Relaxed structures from a DFT study of N on As's site at the extrinsic stacking fault on (111) in GaAs (F-43m)

They can include metastable forms, forms that only their symmetry keeps from distorting, and reference structures, such as a clean host or a free molecule. Many lattices were held, and may come from another functional. Learned potentials proposed many of the starting structures, and made any amorphous part.

A periodic cell with the fault and a point defect at one site (83 As, 84 Ga and 1 N atoms), relaxed in r2SCAN:
168
Lattice="12.0318 -6.9465 0 0 13.8931 0 0 0 22.9622" pbc="T T T"
As 0.056 0.032 2.342
As 3.953 0.033 2.341
As 2.005 3.408 2.341
As 10.031 -3.476 2.424
As 8.012 0.008 2.425
As 12.029 -0.011 2.425
As 6.011 3.47 2.425
As 10.037 3.476 2.425
As 4.013 6.935 2.425
As 8.029 6.954 2.425
As 2.005 10.425 2.425
As 6.004 10.423 2.425
Ga 8.022 -4.621 3.243
Ga 10.018 -1.163 3.243
Ga 2.005 -1.145 3.246
Ga 5.978 -1.136 3.186
Ga 0.011 2.309 3.245
Ga 3.999 2.309 3.246
Ga 8.021 2.325 3.243
Ga 2.005 5.745 3.187
Ga 6.024 5.783 3.243
Ga 10.064 5.81 3.186
Ga 0.009 9.258 3.243
Ga 4.002 9.257 3.243
As 8.019 -4.628 5.701
As 2.007 -1.156 5.701
As 10.023 -1.156 5.701
As 5.996 -1.146 5.664
As 0.003 2.314 5.701
As 4.01 2.314 5.701
As 8.026 2.318 5.701
As 2.006 5.764 5.664
As 6.022 5.79 5.701
As 10.049 5.801 5.663
As 0.002 9.257 5.701
As 4.011 9.257 5.701
Ga 10.029 -5.787 6.522
Ga 4.01 -2.316 6.523
Ga 8.007 -2.306 6.509
Ga 2.007 1.158 6.532
Ga 6.017 1.159 6.523
Ga 10.028 1.158 6.533
Ga 0.001 4.629 6.523
Ga 4.013 4.629 6.523
Ga 8.04 4.64 6.51
Ga 2.007 8.085 6.51
Ga 6.018 8.104 6.533
Ga 0.004 11.578 6.522
As 10.028 -5.789 8.997
As 4.013 -2.317 8.997
As 8.015 -2.312 8.989
As 2.007 1.157 9.005
As 6.019 1.157 8.997
As 10.029 1.157 9.008
As 0.002 4.63 8.997
As 4.013 4.63 8.997
As 8.031 4.635 8.99
As 2.007 8.094 8.989
As 6.018 8.103 9.009
As 0.003 11.576 8.997
Ga 8.025 -4.627 9.824
Ga 6.014 -1.157 9.826
Ga 10.024 -1.163 9.824
Ga 0 2.315 9.823
Ga 4.014 2.315 9.823
Ga 8.021 2.32 9.824
Ga 2.007 5.783 9.827
Ga 6.022 5.783 9.824
Ga 10.032 5.79 9.827
Ga 0.008 9.26 9.824
Ga 4.007 9.259 9.824
Ga 2.008 12.732 9.823
As 8.031 -4.628 12.284
As 2.008 -1.157 12.282
As 6.015 -1.157 12.283
As 10.029 -1.167 12.284
As 0.004 2.313 12.281
As 4.012 2.314 12.282
As 8.017 2.318 12.285
As 2.008 5.783 12.283
As 6.019 5.78 12.285
As 10.033 5.789 12.283
As 0.009 9.265 12.284
As 4.007 9.264 12.285
Ga 6.019 -3.476 13.104
Ga 10.04 -3.481 13.131
Ga 0.007 0.001 13.113
Ga 4.008 0.001 13.113
Ga 8.024 -0.002 13.105
Ga 2.008 3.466 13.113
Ga 6.008 3.466 13.132
Ga 10.028 3.471 13.105
Ga 0.002 6.946 13.104
Ga 4.013 6.946 13.105
Ga 8.022 6.945 13.105
Ga 2.008 10.431 13.131
As 6.022 -3.474 15.576
As 10.054 -3.49 15.614
As 0.003 -0.001 15.59
As 4.011 -0.001 15.589
As 8.025 -0.005 15.576
As 2.007 3.471 15.589
As 5.991 3.457 15.615
As 10.024 3.472 15.576
As 0.004 6.949 15.576
As 4.01 6.949 15.577
As 8.021 6.942 15.576
As 2.007 10.449 15.614
Ga 8.026 -4.635 16.401
Ga 6.02 -1.16 16.404
Ga 10.033 -1.16 16.401
Ga 8.02 2.311 16.401
Ga 2.007 5.79 16.404
Ga 6.013 5.786 16.401
Ga 10.026 5.786 16.404
Ga 0.001 9.265 16.401
Ga 4.013 9.266 16.401
Ga 2.007 -1.116 16.459
Ga 0.038 2.293 16.458
Ga 3.975 2.293 16.459
As 6.007 -1.154 18.857
As 10.027 -1.158 18.856
As 2.005 -1.095 18.944
As 0.054 2.283 18.944
As 3.955 2.282 18.944
As 8.021 2.314 18.856
As 2.005 5.778 18.857
As 6.015 5.788 18.856
As 10.034 5.792 18.857
As 0 9.261 18.856
As 4.011 9.262 18.856
As 8.021 9.261 18.856
Ga 10.032 -5.778 19.675
Ga 8.015 -2.312 19.663
Ga 12.025 -2.327 19.675
Ga 6.01 1.168 19.676
Ga 10.027 1.157 19.676
Ga 4.018 4.619 19.675
Ga 8.028 4.634 19.663
Ga 2.006 8.096 19.663
Ga 6.016 8.103 19.676
Ga 0.012 11.576 19.675
Ga 3.998 11.577 19.675
Ga 2.004 1.157 20.05
As 10.129 -5.787 22.122
As 8.009 -2.31 22.119
As 3.955 -2.226 22.122
N 2.003 1.157 22.124
As 5.91 1.16 22.122
As 10.026 1.158 22.13
As 0.048 4.539 22.122
As 3.959 4.538 22.122
As 8.031 4.637 22.119
As 2.005 8.092 22.119
As 6.015 8.104 22.13
As 0.054 11.667 22.122
Ga 0.308 0.179 22.814
Ga 3.7 0.178 22.813
Ga 2.004 3.116 22.814
Ga 10.024 -3.473 22.925
Ga 5.977 -3.432 22.935
Ga 7.965 0.012 22.935
Ga 6.016 3.474 22.925
Ga 10.065 3.515 22.935
Ga 0.016 6.892 22.935
Ga 3.993 6.892 22.935
Ga 8.076 6.959 22.935
Ga 2.005 10.418 22.925
